Relaxed surfaces of AcIn3 (P63/mmc)

Miller indices refer to the conventional cell with roughly a = 7.2 Å, c = 5.1 Å. A slab's termination, or an adsorbate's site, needn't be the most stable one. Unless it was free, the lattice is the bulk crystal's, which may come from another functional.

A (0001) slab (6 Ac and 18 In atoms), relaxed in r2SCAN+rVV10:
24
Lattice="7.2514 0 0 -3.6257 6.2799 0 0 0 28.3943" pbc="T T F"
In 1.585 0.915 7.846
In 5.666 0.915 7.846
In 3.626 4.45 7.846
Ac 0 4.187 8.051
In 0 1.805 10.432
Ac 3.626 2.093 10.407
In -2.063 5.378 10.432
In 2.063 5.378 10.432
In 1.604 0.926 12.939
In 5.647 0.926 12.939
Ac 0 4.187 12.933
In 3.626 4.428 12.939
In 0 1.852 15.455
Ac 3.626 2.093 15.461
In -2.022 5.354 15.455
In 2.022 5.354 15.455
In 1.563 0.902 17.962
In 5.689 0.902 17.962
Ac 0 4.187 17.987
In 3.626 4.475 17.962
Ac 3.626 2.093 20.343
In 0 1.83 20.548
In -2.041 5.365 20.548
In 2.041 5.365 20.548

A (10-10) slab (4 Ac and 12 In atoms), relaxed in r2SCAN+rVV10:
16
Lattice="5.0377 0 0 0 7.2514 0 0 0 26.2666" pbc="T T F"
In 1.259 0 7.99
Ac 1.259 3.626 8.145
In 3.778 1.533 9.022
In 3.778 5.719 9.022
In 1.259 1.585 10.908
In 1.259 5.666 10.908
In 3.778 0 11.822
Ac 3.778 3.626 12.132
Ac 1.259 0 14.135
In 1.259 3.626 14.445
In 3.778 2.04 15.358
In 3.778 5.211 15.358
In 1.259 2.093 17.245
In 1.259 5.158 17.245
Ac 3.778 0 18.122
In 3.778 3.626 18.276

A (10-11) slab (6 Ac and 18 In atoms), relaxed in r2SCAN+rVV10:
24
Lattice="7.2514 0 0 3.6257 8.0509 0 0 0 26.7698" pbc="T T F"
In 5.171 7.871 8.041
In 9.332 7.871 8.041
In 7.251 2.213 9.107
Ac 3.626 2.288 9.253
In 3.626 5.689 9.492
Ac 7.251 5.56 9.804
In 5.184 8.012 11.066
In 9.319 8.012 11.066
In 1.527 3.023 11.827
In 5.724 3.023 11.827
Ac 3.626 5.465 13.046
In 7.251 5.465 13.193
In 7.251 0.839 13.577
Ac 3.626 0.839 13.723
In 1.527 3.281 14.943
In 5.724 3.281 14.943
In 5.693 6.343 15.704
In 8.809 6.343 15.704
Ac 7.251 0.745 16.966
In 3.626 0.616 17.278
Ac 3.626 4.017 17.517
In 7.251 4.091 17.663
In 5.706 6.484 18.729
In 8.797 6.484 18.729

A (20-21) slab (8 Ac and 24 In atoms), relaxed in r2SCAN+rVV10:
32
Lattice="7.2514 0 0 3.6257 11.8724 0 0 0 24.6835" pbc="T T F"
In 3.629 1.396 7.858
In 5.192 6.887 8.169
In 9.307 6.889 8.171
Ac 7.258 1.143 8.279
In 2.093 3.892 8.462
In 5.163 3.888 8.463
In 3.622 9.541 8.488
Ac 7.251 9.776 8.646
In 3.629 5.454 10.672
Ac 7.255 5.406 10.751
In 5.161 11.31 10.882
In 9.339 11.313 10.876
In 5.183 8.134 11.032
In 9.325 8.138 11.032
Ac 3.626 2.144 11.426
In 7.253 2.123 11.527
In 3.624 9.749 13.157
Ac 7.251 9.728 13.257
In 1.553 3.734 13.652
In 5.695 3.739 13.651
In 1.538 0.559 13.807
In 5.716 0.563 13.802
Ac 3.623 6.466 13.932
In 7.248 6.419 14.012
Ac 3.626 2.096 16.037
In 7.255 2.331 16.195
In 5.714 7.985 16.221
In 8.784 7.981 16.222
Ac 3.619 10.73 16.404
In 1.57 4.984 16.512
In 5.686 4.986 16.514
In 7.248 10.477 16.826

A (10-12) slab (10 Ac and 30 In atoms), relaxed in r2SCAN+rVV10:
40
Lattice="7.2514 0 0 0 13.5325 0 0 0 26.7099" pbc="T T F"
In 0 0.338 8.024
Ac 3.626 0.598 8.242
In 2.055 6.272 8.466
In 5.196 6.272 8.466
In 1.565 11.339 9.024
In 5.687 11.339 9.024
In 3.626 3.832 9.204
Ac 0 3.454 9.549
In 3.626 8.48 9.848
Ac 0 8.34 10.231
In 1.526 0.395 10.785
In 5.726 0.395 10.785
In 2.026 5.491 11.386
In 5.225 5.491 11.386
In 0 11.393 11.781
Ac 3.626 11.236 11.853
Ac 3.626 2.422 12.549
In 0 2.194 12.736
In 2.095 8.124 12.872
In 5.156 8.124 12.872
In 1.53 13.112 13.838
In 5.721 13.112 13.838
In 3.626 5.509 13.974
Ac 0 5.282 14.161
In 3.626 9.843 14.928
Ac 0 10.001 14.857
In 1.599 2.213 15.324
In 5.652 2.213 15.324
In 2.1 7.308 15.925
In 5.151 7.308 15.925
Ac 3.626 12.897 16.479
In 0 12.757 16.862
Ac 3.626 4.25 17.161
In 0 3.872 17.506
In 2.061 9.898 17.686
In 5.19 9.898 17.686
In 1.57 1.431 18.243
In 5.681 1.431 18.243
Ac 0 7.106 18.468
In 3.626 7.366 18.686

A (30-31) slab (12 Ac and 36 In atoms), relaxed in r2SCAN+rVV10:
48
Lattice="7.2514 0 0 3.6257 16.366 0 0 0 26.4319" pbc="T T F"
In 5.198 10.689 8.032
In 9.306 10.689 8.039
In 3.625 13.429 7.997
Ac 7.252 13.415 8.076
In 3.625 5.334 8.574
In 2.069 7.873 8.875
In 5.179 7.875 8.871
Ac 7.25 5.172 9.021
In 7.251 1.834 9.766
Ac 3.626 2.044 9.833
In 5.19 15.552 9.763
In 9.313 15.554 9.759
In 3.626 9.787 10.742
In 5.194 12.462 10.671
In 9.307 12.463 10.675
Ac 7.25 9.757 10.979
In 1.555 3.871 11.833
In 5.696 3.871 11.833
Ac 3.627 6.627 11.997
In 7.253 6.587 12.095
In 1.584 0.79 12.432
In 5.666 0.79 12.435
In 3.624 14.447 12.354
Ac 7.251 14.348 12.655
Ac 3.626 11.322 13.777
In 5.667 8.514 14
In 8.837 8.514 13.997
In 7.253 11.223 14.078
In 7.25 2.717 14.337
Ac 3.625 2.677 14.434
In 1.556 5.433 14.598
In 5.697 5.433 14.599
Ac 3.627 15.913 15.453
In 7.251 15.883 15.69
In 5.683 13.209 15.76
In 8.822 13.208 15.757
Ac 3.626 7.26 16.599
In 7.251 7.471 16.666
In 5.688 10.118 16.669
In 8.815 10.116 16.673
Ac 7.253 4.132 17.411
In 2.073 1.429 17.561
In 5.182 1.431 17.557
In 3.626 3.97 17.858
In 7.252 12.241 18.434
Ac 3.625 12.255 18.356
In 5.679 14.981 18.4
In 8.822 14.981 18.393
